Relaxed surfaces of Mg4Cu4NiO9 (Cm)

Miller indices refer to the conventional cell with roughly a = 27.9 Å, b = 4.1 Å, c = 3.1 Å, beta = 96.4°. A slab's termination, or an adsorbate's site, needn't be the most stable one. Unless it was free, the lattice is the bulk crystal's, which may come from another functional.

A (010) slab (32 Cu, 32 Mg, 8 Ni and 72 O atoms), relaxed in r2SCAN:
144
Lattice="6.1642 0 0 -0.0386 27.673 0 0 0 20.4223" pbc="T T F"
O 0.364 7.63 7.025
O 3.446 7.63 7.025
O 0.276 4.74 7.118
O 3.358 4.74 7.118
Mg 1.868 6.153 7.106
Mg 4.95 6.153 7.106
Mg 1.989 9.118 7.14
Mg 5.071 9.118 7.14
O 1.971 13.852 7.12
O 5.053 13.852 7.12
O 0.36 20.069 7.122
O 3.442 20.069 7.122
O 1.687 1.399 7.232
O 4.769 1.399 7.232
Cu 2.453 3.113 7.219
Cu 5.535 3.113 7.219
O 0.48 10.512 7.17
O 3.562 10.512 7.17
Cu 2.892 12.26 7.166
Cu 5.974 12.26 7.166
Cu 2.895 15.439 7.173
Cu 5.977 15.439 7.173
O 0.482 17.189 7.191
O 3.564 17.189 7.191
Mg 1.988 18.575 7.178
Mg 5.07 18.575 7.178
Ni 1.845 21.511 7.172
Ni 4.927 21.511 7.172
O 0.206 22.879 7.178
O 3.289 22.879 7.178
Cu 2.434 24.534 7.249
Cu 5.516 24.534 7.249
O 1.648 26.247 7.246
O 4.73 26.247 7.246
Mg 0.094 27.657 7.262
Mg 3.176 27.657 7.262
Ni 0.349 7.614 9.12
Ni 3.431 7.614 9.12
Cu 0.731 10.6 9.137
Cu 3.813 10.6 9.137
Mg 1.551 13.843 9.126
Mg 4.633 13.843 9.126
Cu 1.462 1.523 9.213
Cu 4.544 1.523 9.213
Mg 0.492 4.7 9.177
Mg 3.575 4.7 9.177
O 1.898 6.186 9.158
O 4.98 6.186 9.158
O 1.828 9.009 9.156
O 4.91 9.009 9.156
O 0.019 12.404 9.198
O 3.101 12.404 9.198
O 0.021 15.294 9.209
O 3.103 15.294 9.209
Cu 0.727 17.085 9.168
Cu 3.809 17.085 9.168
O 1.842 18.651 9.21
O 4.924 18.651 9.21
Mg 0.345 20.07 9.204
Mg 3.427 20.07 9.204
O 1.894 21.494 9.223
O 4.976 21.494 9.223
Mg 0.467 22.959 9.234
Mg 3.549 22.959 9.234
Cu 1.426 26.14 9.228
Cu 4.508 26.14 9.228
O 2.12 3.302 9.257
O 5.202 3.302 9.257
O 2.086 24.361 9.296
O 5.168 24.361 9.296
O 0.319 27.669 9.262
O 3.401 27.669 9.262
O 0.557 10.526 11.133
O 3.639 10.526 11.133
O 1.865 13.834 11.147
O 4.947 13.834 11.147
O 1.589 1.452 11.197
O 4.672 1.452 11.197
O 0.315 4.813 11.218
O 3.397 4.813 11.218
Mg 1.901 6.232 11.223
Mg 4.983 6.232 11.223
O 0.368 7.657 11.205
O 3.45 7.657 11.205
Mg 2.021 9.121 11.192
Mg 5.104 9.121 11.192
Cu 2.971 12.304 11.177
Cu 6.053 12.304 11.177
Cu 2.975 15.357 11.191
Cu 6.057 15.357 11.191
O 0.564 17.134 11.174
O 3.646 17.134 11.174
O 1.551 26.242 11.209
O 4.633 26.242 11.209
Mg 0.04 0.007 11.284
Mg 3.122 0.007 11.284
Cu 2.285 3.246 11.264
Cu 5.367 3.246 11.264
Mg 2.018 18.537 11.25
Mg 5.1 18.537 11.25
O 0.341 20.023 11.27
O 3.423 20.023 11.27
Ni 1.874 21.453 11.307
Ni 4.956 21.453 11.307
O 0.27 22.849 11.272
O 3.352 22.849 11.272
Cu 2.256 24.441 11.294
Cu 5.338 24.441 11.294
Mg 1.639 13.821 13.146
Mg 4.721 13.821 13.146
Cu 1.384 1.6 13.234
Cu 4.466 1.6 13.234
O 2.039 3.353 13.239
O 5.121 3.353 13.239
O 1.761 9.043 13.249
O 4.843 9.043 13.249
Cu 0.908 10.698 13.178
Cu 3.99 10.698 13.178
O 0.11 12.409 13.162
O 3.193 12.409 13.162
O 0.114 15.242 13.174
O 3.196 15.242 13.174
Cu 0.897 16.951 13.209
Cu 3.979 16.951 13.209
Cu 1.342 26.098 13.239
Cu 4.424 26.098 13.239
O 0.451 0.015 13.291
O 3.533 0.015 13.291
Mg 0.463 4.737 13.25
Mg 3.545 4.737 13.25
O 1.916 6.232 13.306
O 4.998 6.232 13.306
Ni 0.318 7.674 13.256
Ni 3.4 7.674 13.256
O 1.799 18.577 13.31
O 4.881 18.577 13.31
Mg 0.31 19.992 13.321
Mg 3.392 19.992 13.321
Mg 0.431 22.956 13.287
Mg 3.513 22.956 13.287
O 2.005 24.349 13.259
O 5.087 24.349 13.259
O 1.889 21.469 13.402
O 4.971 21.469 13.402

A (010) slab with OH added as an adsorbate (32 Cu, 1 H, 32 Mg, 8 Ni and 73 O atoms, net moment 1 μB), relaxed in r2SCAN with the first 72 atoms held:
146
Lattice="6.1642 0 0 -0.0386 27.673 0 0 0 20.4223" pbc="T T F"
O 0.364 7.63 5.775
O 3.446 7.63 5.775
O 0.276 4.74 5.868
O 3.358 4.74 5.868
Mg 1.868 6.153 5.856
Mg 4.95 6.153 5.856
Mg 1.989 9.118 5.89
Mg 5.071 9.118 5.89
O 0.48 10.512 5.92
O 3.562 10.512 5.92
Cu 2.892 12.26 5.916
Cu 5.974 12.26 5.916
O 1.971 13.852 5.87
O 5.053 13.852 5.87
Cu 2.895 15.439 5.923
Cu 5.977 15.439 5.923
O 0.482 17.189 5.941
O 3.564 17.189 5.941
Mg 1.988 18.575 5.928
Mg 5.07 18.575 5.928
O 0.36 20.069 5.872
O 3.442 20.069 5.872
Ni 1.845 21.511 5.922
Ni 4.927 21.511 5.922
O 0.206 22.879 5.928
O 3.289 22.879 5.928
O 1.687 1.399 5.982
O 4.769 1.399 5.982
Cu 2.453 3.113 5.969
Cu 5.535 3.113 5.969
Cu 2.434 24.534 5.999
Cu 5.516 24.534 5.999
O 1.648 26.247 5.996
O 4.73 26.247 5.996
Mg 0.094 27.657 6.012
Mg 3.176 27.657 6.012
Mg 0.492 4.7 7.927
Mg 3.575 4.7 7.927
O 1.898 6.186 7.908
O 4.98 6.186 7.908
Ni 0.349 7.614 7.87
Ni 3.431 7.614 7.87
O 1.828 9.009 7.906
O 4.91 9.009 7.906
Cu 0.731 10.6 7.887
Cu 3.813 10.6 7.887
O 0.019 12.404 7.948
O 3.101 12.404 7.948
Mg 1.551 13.843 7.876
Mg 4.633 13.843 7.876
Cu 0.727 17.085 7.918
Cu 3.809 17.085 7.918
Cu 1.462 1.523 7.963
Cu 4.544 1.523 7.963
O 2.12 3.302 8.007
O 5.202 3.302 8.007
O 0.021 15.294 7.959
O 3.103 15.294 7.959
O 1.842 18.651 7.96
O 4.924 18.651 7.96
Mg 0.345 20.07 7.954
Mg 3.427 20.07 7.954
O 1.894 21.494 7.973
O 4.976 21.494 7.973
Mg 0.467 22.959 7.984
Mg 3.549 22.959 7.984
O 2.086 24.361 8.046
O 5.168 24.361 8.046
Cu 1.426 26.14 7.978
Cu 4.508 26.14 7.978
O 0.319 27.669 8.012
O 3.401 27.669 8.012
O 1.595 1.459 9.948
O 4.675 1.451 9.945
O 0.365 7.659 9.941
Mg 2.008 9.12 9.944
Mg 5.09 9.113 9.947
O 0.533 10.529 9.884
O 3.629 10.519 9.88
Cu 2.967 12.301 9.927
Cu 6.04 12.314 9.923
O 1.86 13.832 9.896
O 4.934 13.842 9.894
Cu 2.969 15.357 9.94
Cu 6.048 15.362 9.94
O 0.562 17.135 9.924
O 3.643 17.133 9.926
Mg 0.045 0.008 10.034
Mg 3.125 0.008 10.033
Cu 5.376 3.242 10.011
Cu 2.297 3.251 10.015
O 0.341 4.8 9.956
O 3.415 4.811 9.966
Mg 1.912 6.227 9.961
Mg 5 6.219 9.973
O 3.45 7.659 10.049
Mg 2.016 18.538 10.001
Mg 5.097 18.538 10.001
O 0.34 20.022 10.021
O 3.423 20.021 10.021
O 0.269 22.848 10.022
O 3.35 22.849 10.023
Cu 2.255 24.442 10.044
Cu 5.338 24.44 10.043
O 1.553 26.245 9.958
O 4.636 26.243 9.958
Ni 1.873 21.453 10.058
Ni 4.955 21.453 10.058
Cu 0.868 10.722 11.91
Cu 3.906 10.653 11.945
O 0.091 12.431 11.906
O 3.174 12.394 11.909
Mg 1.625 13.827 11.895
Mg 4.705 13.818 11.897
O 3.184 15.238 11.924
O 0.099 15.251 11.921
O 0.461 0.028 12.041
O 3.536 0.012 12.041
Cu 1.397 1.613 11.985
Cu 4.481 1.59 11.984
O 5.145 3.337 11.981
O 2.061 3.369 11.99
Mg 0.481 4.732 11.997
Mg 3.582 4.746 12.021
O 5.084 6.188 12.011
O 1.951 6.268 11.997
Ni 0.336 7.656 11.996
O 4.777 8.99 12.004
O 1.694 9.085 11.96
Cu 3.976 16.947 11.961
Cu 0.888 16.957 11.961
Mg 0.431 22.958 12.038
Mg 3.512 22.956 12.038
O 5.086 24.346 12.008
O 2.004 24.353 12.009
Cu 1.349 26.107 11.992
Cu 4.424 26.094 11.989
Ni 3.4 7.648 12.069
O 1.799 18.578 12.062
O 4.881 18.573 12.061
Mg 0.31 19.994 12.072
Mg 3.392 19.992 12.073
O 1.888 21.469 12.153
O 4.969 21.466 12.153
O 3.35 7.619 13.866
H 4.122 8.134 14.133

A (010) slab with OH added as an adsorbate (32 Cu, 1 H, 32 Mg, 8 Ni and 73 O atoms, net moment 1 μB), relaxed in r2SCAN with the first 72 atoms held:
146
Lattice="6.1642 0 0 -0.0386 27.673 0 0 0 20.4223" pbc="T T F"
O 0.364 7.63 5.775
O 3.446 7.63 5.775
O 0.276 4.74 5.868
O 3.358 4.74 5.868
Mg 1.868 6.153 5.856
Mg 4.95 6.153 5.856
Mg 1.989 9.118 5.89
Mg 5.071 9.118 5.89
O 0.48 10.512 5.92
O 3.562 10.512 5.92
Cu 2.892 12.26 5.916
Cu 5.974 12.26 5.916
O 1.971 13.852 5.87
O 5.053 13.852 5.87
Cu 2.895 15.439 5.923
Cu 5.977 15.439 5.923
O 0.482 17.189 5.941
O 3.564 17.189 5.941
Mg 1.988 18.575 5.928
Mg 5.07 18.575 5.928
O 0.36 20.069 5.872
O 3.442 20.069 5.872
Ni 1.845 21.511 5.922
Ni 4.927 21.511 5.922
O 0.206 22.879 5.928
O 3.289 22.879 5.928
O 1.687 1.399 5.982
O 4.769 1.399 5.982
Cu 2.453 3.113 5.969
Cu 5.535 3.113 5.969
Cu 2.434 24.534 5.999
Cu 5.516 24.534 5.999
O 1.648 26.247 5.996
O 4.73 26.247 5.996
Mg 0.094 27.657 6.012
Mg 3.176 27.657 6.012
Mg 0.492 4.7 7.927
Mg 3.575 4.7 7.927
O 1.898 6.186 7.908
O 4.98 6.186 7.908
Ni 0.349 7.614 7.87
Ni 3.431 7.614 7.87
O 1.828 9.009 7.906
O 4.91 9.009 7.906
Cu 0.731 10.6 7.887
Cu 3.813 10.6 7.887
O 0.019 12.404 7.948
O 3.101 12.404 7.948
Mg 1.551 13.843 7.876
Mg 4.633 13.843 7.876
Cu 0.727 17.085 7.918
Cu 3.809 17.085 7.918
Cu 1.462 1.523 7.963
Cu 4.544 1.523 7.963
O 2.12 3.302 8.007
O 5.202 3.302 8.007
O 0.021 15.294 7.959
O 3.103 15.294 7.959
O 1.842 18.651 7.96
O 4.924 18.651 7.96
Mg 0.345 20.07 7.954
Mg 3.427 20.07 7.954
O 1.894 21.494 7.973
O 4.976 21.494 7.973
Mg 0.467 22.959 7.984
Mg 3.549 22.959 7.984
O 2.086 24.361 8.046
O 5.168 24.361 8.046
Cu 1.426 26.14 7.978
Cu 4.508 26.14 7.978
O 0.319 27.669 8.012
O 3.401 27.669 8.012
Mg 2.017 9.13 9.941
Mg 5.098 9.128 9.942
O 0.554 10.532 9.883
O 3.638 10.532 9.881
Cu 2.967 12.306 9.926
Cu 6.048 12.307 9.925
O 1.86 13.836 9.896
O 4.941 13.837 9.896
Cu 2.972 15.357 9.94
Cu 6.054 15.358 9.94
O 0.567 17.132 9.924
O 3.649 17.132 9.924
O 1.567 26.234 9.95
O 4.675 26.23 9.939
O 1.617 1.459 9.958
Cu 5.337 3.246 10.011
Cu 2.226 3.279 9.995
O 0.272 4.827 9.958
O 3.369 4.834 9.958
Mg 1.88 6.245 9.97
Mg 4.956 6.242 9.968
O 0.355 7.667 9.955
O 3.439 7.67 9.955
Mg 2.024 18.531 9.999
Mg 5.106 18.53 9.998
O 0.349 20.016 10.021
O 3.431 20.017 10.021
O 0.289 22.833 10.018
O 3.366 22.84 10.019
Cu 2.273 24.433 10.043
Cu 5.369 24.425 10.032
Mg 3.091 27.669 10.001
Mg 0.107 0.04 10.098
O 4.718 1.415 10.108
Ni 1.886 21.443 10.055
Ni 4.967 21.443 10.057
O 5.003 3.338 11.944
O 1.93 3.464 11.912
Cu 0.903 10.71 11.929
Cu 3.982 10.701 11.933
O 0.101 12.416 11.912
O 3.183 12.411 11.912
Mg 1.632 13.822 11.896
Mg 4.713 13.821 11.896
O 0.106 15.244 11.925
O 3.188 15.242 11.925
Cu 4.266 1.595 12
Mg 0.383 4.772 11.993
Mg 3.475 4.762 12.003
Ni 0.304 7.689 12.004
Ni 3.38 7.688 12.005
O 4.834 9.046 12
O 1.754 9.06 11.998
Cu 0.902 16.946 11.961
Cu 3.986 16.943 11.96
Mg 0.47 22.938 12.034
Mg 3.543 22.934 12.034
O 2.05 24.339 12.007
O 5.135 24.306 12.003
Cu 4.514 26.041 11.954
Cu 1.457 26.112 12.017
O 3.512 27.551 11.979
O 0.608 0.029 12.115
O 4.971 6.231 12.055
O 1.879 6.274 12.051
O 1.812 18.569 12.061
O 4.895 18.566 12.06
Mg 0.321 19.979 12.071
Mg 3.405 19.978 12.071
Cu 1.546 1.649 12.15
O 4.989 21.45 12.152
O 1.909 21.457 12.153
O 3.226 1.797 13.537
H 3.265 0.917 13.935

A (010) slab with OH added as an adsorbate (32 Cu, 1 H, 32 Mg, 8 Ni and 73 O atoms, net moment 1 μB), relaxed in r2SCAN with the first 72 atoms held:
146
Lattice="6.1642 0 0 -0.0386 27.673 0 0 0 20.4223" pbc="T T F"
O 0.364 7.63 5.775
O 3.446 7.63 5.775
O 0.276 4.74 5.868
O 3.358 4.74 5.868
Mg 1.868 6.153 5.856
Mg 4.95 6.153 5.856
Mg 1.989 9.118 5.89
Mg 5.071 9.118 5.89
O 0.48 10.512 5.92
O 3.562 10.512 5.92
Cu 2.892 12.26 5.916
Cu 5.974 12.26 5.916
O 1.971 13.852 5.87
O 5.053 13.852 5.87
Cu 2.895 15.439 5.923
Cu 5.977 15.439 5.923
O 0.482 17.189 5.941
O 3.564 17.189 5.941
Mg 1.988 18.575 5.928
Mg 5.07 18.575 5.928
O 0.36 20.069 5.872
O 3.442 20.069 5.872
Ni 1.845 21.511 5.922
Ni 4.927 21.511 5.922
O 0.206 22.879 5.928
O 3.289 22.879 5.928
O 1.687 1.399 5.982
O 4.769 1.399 5.982
Cu 2.453 3.113 5.969
Cu 5.535 3.113 5.969
Cu 2.434 24.534 5.999
Cu 5.516 24.534 5.999
O 1.648 26.247 5.996
O 4.73 26.247 5.996
Mg 0.094 27.657 6.012
Mg 3.176 27.657 6.012
Mg 0.492 4.7 7.927
Mg 3.575 4.7 7.927
O 1.898 6.186 7.908
O 4.98 6.186 7.908
Ni 0.349 7.614 7.87
Ni 3.431 7.614 7.87
O 1.828 9.009 7.906
O 4.91 9.009 7.906
Cu 0.731 10.6 7.887
Cu 3.813 10.6 7.887
O 0.019 12.404 7.948
O 3.101 12.404 7.948
Mg 1.551 13.843 7.876
Mg 4.633 13.843 7.876
Cu 0.727 17.085 7.918
Cu 3.809 17.085 7.918
Cu 1.462 1.523 7.963
Cu 4.544 1.523 7.963
O 2.12 3.302 8.007
O 5.202 3.302 8.007
O 0.021 15.294 7.959
O 3.103 15.294 7.959
O 1.842 18.651 7.96
O 4.924 18.651 7.96
Mg 0.345 20.07 7.954
Mg 3.427 20.07 7.954
O 1.894 21.494 7.973
O 4.976 21.494 7.973
Mg 0.467 22.959 7.984
Mg 3.549 22.959 7.984
O 2.086 24.361 8.046
O 5.168 24.361 8.046
Cu 1.426 26.14 7.978
Cu 4.508 26.14 7.978
O 0.319 27.669 8.012
O 3.401 27.669 8.012
O 4.703 1.412 9.905
O 3.4 7.674 9.903
Mg 1.967 9.096 9.92
Mg 5.051 9.109 9.932
O 0.531 10.525 9.892
O 3.609 10.534 9.871
Cu 2.962 12.318 9.921
Cu 6.04 12.309 9.922
O 1.853 13.843 9.893
O 4.936 13.837 9.896
Cu 2.965 15.365 9.937
Cu 6.046 15.362 9.939
O 0.562 17.132 9.924
O 3.645 17.134 9.924
Mg 0.076 0.002 10.025
O 1.647 1.461 9.952
Cu 2.435 3.215 10.05
Cu 5.495 3.175 9.959
O 3.454 4.802 10.011
Mg 1.9 6.174 10.018
Mg 4.959 6.204 9.985
O 0.328 7.67 9.95
Mg 2.012 18.541 10.001
Mg 5.095 18.542 10
O 0.343 20.014 10.022
O 3.424 20.015 10.022
O 0.27 22.839 10.022
O 3.347 22.842 10.023
Cu 2.256 24.441 10.045
Cu 5.344 24.433 10.042
O 1.556 26.239 9.956
O 4.644 26.229 9.959
Mg 3.1 27.668 10.022
O 0.331 4.82 10.062
Ni 1.872 21.45 10.057
Ni 4.954 21.45 10.058
O 5.508 3.04 11.833
Cu 0.953 10.731 11.893
Cu 3.894 10.705 11.926
O 0.113 12.408 11.903
O 3.171 12.433 11.912
Mg 1.627 13.844 11.893
Mg 4.708 13.833 11.896
O 0.096 15.243 11.925
O 3.181 15.248 11.922
O 0.469 0.055 12.039
Cu 4.64 1.412 11.971
Cu 1.529 1.578 12.017
O 4.676 6.523 12.002
Ni 0.222 7.683 11.992
Ni 3.275 7.725 11.97
O 1.74 9.033 12.003
O 4.676 9.03 11.979
Cu 0.881 16.956 11.963
Cu 3.967 16.956 11.962
Mg 3.506 22.945 12.039
Mg 0.431 22.952 12.039
O 1.997 24.349 12.011
O 5.079 24.315 12.009
Cu 4.376 26.037 11.985
Cu 1.331 26.107 12
O 3.47 27.635 12.04
O 2.384 3.283 12.057
O 1.829 6.411 12.056
O 1.8 18.57 12.063
O 4.884 18.569 12.063
Mg 0.312 19.993 12.073
Mg 3.395 19.992 12.073
Mg 0.783 4.527 12.224
O 1.887 21.461 12.155
O 4.967 21.453 12.153
Mg 4.067 4.503 12.265
O 5.582 4.733 13.656
H 5.552 5.541 14.17

A (010) slab with OH added as an adsorbate (32 Cu, 1 H, 32 Mg, 8 Ni and 73 O atoms, net moment 3 μB), relaxed in r2SCAN with the first 72 atoms held:
146
Lattice="6.1642 0 0 -0.0386 27.673 0 0 0 20.4223" pbc="T T F"
O 0.364 7.63 5.775
O 3.446 7.63 5.775
O 0.276 4.74 5.868
O 3.358 4.74 5.868
Mg 1.868 6.153 5.856
Mg 4.95 6.153 5.856
Mg 1.989 9.118 5.89
Mg 5.071 9.118 5.89
O 0.48 10.512 5.92
O 3.562 10.512 5.92
Cu 2.892 12.26 5.916
Cu 5.974 12.26 5.916
O 1.971 13.852 5.87
O 5.053 13.852 5.87
Cu 2.895 15.439 5.923
Cu 5.977 15.439 5.923
O 0.482 17.189 5.941
O 3.564 17.189 5.941
Mg 1.988 18.575 5.928
Mg 5.07 18.575 5.928
O 0.36 20.069 5.872
O 3.442 20.069 5.872
Ni 1.845 21.511 5.922
Ni 4.927 21.511 5.922
O 0.206 22.879 5.928
O 3.289 22.879 5.928
O 1.687 1.399 5.982
O 4.769 1.399 5.982
Cu 2.453 3.113 5.969
Cu 5.535 3.113 5.969
Cu 2.434 24.534 5.999
Cu 5.516 24.534 5.999
O 1.648 26.247 5.996
O 4.73 26.247 5.996
Mg 0.094 27.657 6.012
Mg 3.176 27.657 6.012
Mg 0.492 4.7 7.927
Mg 3.575 4.7 7.927
O 1.898 6.186 7.908
O 4.98 6.186 7.908
Ni 0.349 7.614 7.87
Ni 3.431 7.614 7.87
O 1.828 9.009 7.906
O 4.91 9.009 7.906
Cu 0.731 10.6 7.887
Cu 3.813 10.6 7.887
O 0.019 12.404 7.948
O 3.101 12.404 7.948
Mg 1.551 13.843 7.876
Mg 4.633 13.843 7.876
Cu 0.727 17.085 7.918
Cu 3.809 17.085 7.918
Cu 1.462 1.523 7.963
Cu 4.544 1.523 7.963
O 2.12 3.302 8.007
O 5.202 3.302 8.007
O 0.021 15.294 7.959
O 3.103 15.294 7.959
O 1.842 18.651 7.96
O 4.924 18.651 7.96
Mg 0.345 20.07 7.954
Mg 3.427 20.07 7.954
O 1.894 21.494 7.973
O 4.976 21.494 7.973
Mg 0.467 22.959 7.984
Mg 3.549 22.959 7.984
O 2.086 24.361 8.046
O 5.168 24.361 8.046
Cu 1.426 26.14 7.978
Cu 4.508 26.14 7.978
O 0.319 27.669 8.012
O 3.401 27.669 8.012
O 3.602 10.516 9.84
O 4.664 1.437 9.943
O 1.595 1.455 9.942
O 0.334 4.758 9.937
O 0.382 7.623 9.888
Mg 2.003 9.157 9.891
Mg 5.119 9.176 9.948
O 0.54 10.532 9.866
Cu 6.031 12.304 9.931
O 1.875 13.821 9.894
O 4.94 13.842 9.901
Cu 2.967 15.359 9.935
Cu 6.041 15.368 9.937
O 0.56 17.137 9.925
O 3.643 17.138 9.919
Mg 0.039 0.005 10.033
Cu 5.362 3.224 10.002
Cu 2.297 3.257 10.015
O 3.41 4.852 9.983
Mg 1.916 6.236 10.015
Mg 5.006 6.225 10.013
Cu 2.969 12.27 9.954
Mg 2.016 18.539 9.999
Mg 5.098 18.541 9.999
O 0.343 20.023 10.021
O 3.424 20.023 10.021
O 0.27 22.848 10.022
O 3.352 22.848 10.022
Cu 2.255 24.439 10.043
Cu 5.34 24.439 10.043
O 1.546 26.238 9.955
O 4.631 26.238 9.957
Mg 3.08 27.67 10.026
Ni 1.874 21.453 10.057
Ni 4.956 21.454 10.057
O 3.475 7.75 10.171
O 1.602 8.89 11.916
Cu 0.761 10.616 11.944
O 0.098 12.385 11.906
O 3.133 12.545 11.949
Mg 4.703 13.845 11.896
Mg 1.59 13.858 11.883
O 0.082 15.252 11.926
O 3.162 15.284 11.914
O 0.447 0.011 12.039
Cu 1.419 1.572 11.982
Cu 4.436 1.575 11.979
O 2.096 3.32 11.985
O 5.114 3.302 11.969
Mg 0.478 4.619 11.992
Mg 3.566 4.795 12.021
O 1.781 6.152 12.046
Ni 0.367 7.455 11.981
Ni 3.45 8.486 12.014
O 5.259 8.788 11.974
Cu 0.889 16.957 11.962
Cu 3.96 16.976 11.959
Mg 0.432 22.955 12.038
Mg 3.514 22.957 12.037
O 2.005 24.347 12.009
O 5.088 24.345 12.009
Cu 1.338 26.095 11.991
Cu 4.414 26.087 11.989
O 3.465 27.665 12.039
O 5.214 6.08 12.061
O 1.803 18.576 12.061
O 4.886 18.586 12.062
Mg 0.312 19.995 12.071
Mg 3.395 19.999 12.071
O 1.889 21.467 12.154
O 4.972 21.47 12.153
Cu 3.274 10.953 12.733
O 3.459 9.363 13.659
H 4.395 9.287 13.9

A (010) slab with OH added as an adsorbate (32 Cu, 1 H, 32 Mg, 8 Ni and 73 O atoms, net moment 1 μB), relaxed in r2SCAN with the first 72 atoms held:
146
Lattice="6.1642 0 0 -0.0386 27.673 0 0 0 20.4223" pbc="T T F"
O 0.364 7.63 5.775
O 3.446 7.63 5.775
O 0.276 4.74 5.868
O 3.358 4.74 5.868
Mg 1.868 6.153 5.856
Mg 4.95 6.153 5.856
Mg 1.989 9.118 5.89
Mg 5.071 9.118 5.89
O 0.48 10.512 5.92
O 3.562 10.512 5.92
Cu 2.892 12.26 5.916
Cu 5.974 12.26 5.916
O 1.971 13.852 5.87
O 5.053 13.852 5.87
Cu 2.895 15.439 5.923
Cu 5.977 15.439 5.923
O 0.482 17.189 5.941
O 3.564 17.189 5.941
Mg 1.988 18.575 5.928
Mg 5.07 18.575 5.928
O 0.36 20.069 5.872
O 3.442 20.069 5.872
Ni 1.845 21.511 5.922
Ni 4.927 21.511 5.922
O 0.206 22.879 5.928
O 3.289 22.879 5.928
O 1.687 1.399 5.982
O 4.769 1.399 5.982
Cu 2.453 3.113 5.969
Cu 5.535 3.113 5.969
Cu 2.434 24.534 5.999
Cu 5.516 24.534 5.999
O 1.648 26.247 5.996
O 4.73 26.247 5.996
Mg 0.094 27.657 6.012
Mg 3.176 27.657 6.012
Mg 0.492 4.7 7.927
Mg 3.575 4.7 7.927
O 1.898 6.186 7.908
O 4.98 6.186 7.908
Ni 0.349 7.614 7.87
Ni 3.431 7.614 7.87
O 1.828 9.009 7.906
O 4.91 9.009 7.906
Cu 0.731 10.6 7.887
Cu 3.813 10.6 7.887
O 0.019 12.404 7.948
O 3.101 12.404 7.948
Mg 1.551 13.843 7.876
Mg 4.633 13.843 7.876
Cu 0.727 17.085 7.918
Cu 3.809 17.085 7.918
Cu 1.462 1.523 7.963
Cu 4.544 1.523 7.963
O 2.12 3.302 8.007
O 5.202 3.302 8.007
O 0.021 15.294 7.959
O 3.103 15.294 7.959
O 1.842 18.651 7.96
O 4.924 18.651 7.96
Mg 0.345 20.07 7.954
Mg 3.427 20.07 7.954
O 1.894 21.494 7.973
O 4.976 21.494 7.973
Mg 0.467 22.959 7.984
Mg 3.549 22.959 7.984
O 2.086 24.361 8.046
O 5.168 24.361 8.046
Cu 1.426 26.14 7.978
Cu 4.508 26.14 7.978
O 0.319 27.669 8.012
O 3.401 27.669 8.012
O 3.675 10.578 9.788
O 1.592 1.442 9.941
O 4.662 1.442 9.945
Mg 4.979 6.267 9.942
O 3.468 7.715 9.901
O 0.566 10.531 9.897
Cu 2.957 12.312 9.931
Cu 6.006 12.297 9.923
O 1.835 13.839 9.895
O 4.915 13.84 9.896
Cu 2.948 15.362 9.937
Cu 6.033 15.359 9.939
O 0.557 17.134 9.925
O 3.639 17.137 9.921
Mg 0.036 0.001 10.034
Cu 2.314 3.225 10.002
Cu 5.349 3.24 10.006
O 0.315 4.795 10.047
O 3.399 4.815 9.96
Mg 1.937 6.269 9.958
Mg 2.082 9.203 9.951
Mg 5.132 9.172 10.024
Mg 2.018 18.527 9.998
Mg 5.101 18.528 9.998
O 0.338 20.024 10.021
O 3.42 20.024 10.021
O 0.267 22.847 10.022
O 3.351 22.845 10.022
Cu 2.248 24.428 10.043
Cu 5.332 24.433 10.045
O 1.542 26.233 9.954
O 4.629 26.239 9.957
Mg 3.08 27.654 10.018
Ni 1.872 21.445 10.058
Ni 4.954 21.446 10.058
O 0.396 7.636 10.185
Cu 0.846 10.707 11.937
O 0.006 12.394 11.909
O 3.092 12.465 11.935
Mg 1.567 13.827 11.889
Mg 4.65 13.828 11.894
O 0.061 15.248 11.928
O 3.14 15.271 11.92
O 3.491 -0.002 12.036
Cu 1.493 1.493 11.995
Cu 4.42 1.579 11.978
O 2.161 3.272 12.001
O 5.07 3.326 11.978
Mg 3.576 4.768 11.986
O 2.175 6.44 11.989
O 4.73 6.468 11.951
Ni 3.459 7.854 11.978
O 4.779 9.196 12.042
O 2.196 9.412 12.009
Cu 0.889 16.94 11.96
Cu 3.962 16.957 11.96
Mg 0.421 22.934 12.039
Mg 3.506 22.938 12.039
O 1.996 24.329 12.01
O 5.08 24.343 12.011
Cu 1.31 26.059 11.986
Cu 4.397 26.08 11.989
O 0.404 27.66 12.041
Mg 0.533 4.356 12.131
Ni 0.366 6.85 12.072
Cu 3.739 10.707 12.103
O 1.801 18.567 12.059
O 4.883 18.577 12.06
Mg 0.308 19.976 12.072
Mg 3.389 19.979 12.071
O 1.888 21.46 12.154
O 4.971 21.466 12.154
O 0.333 5.744 13.574
H 1.143 5.952 14.051
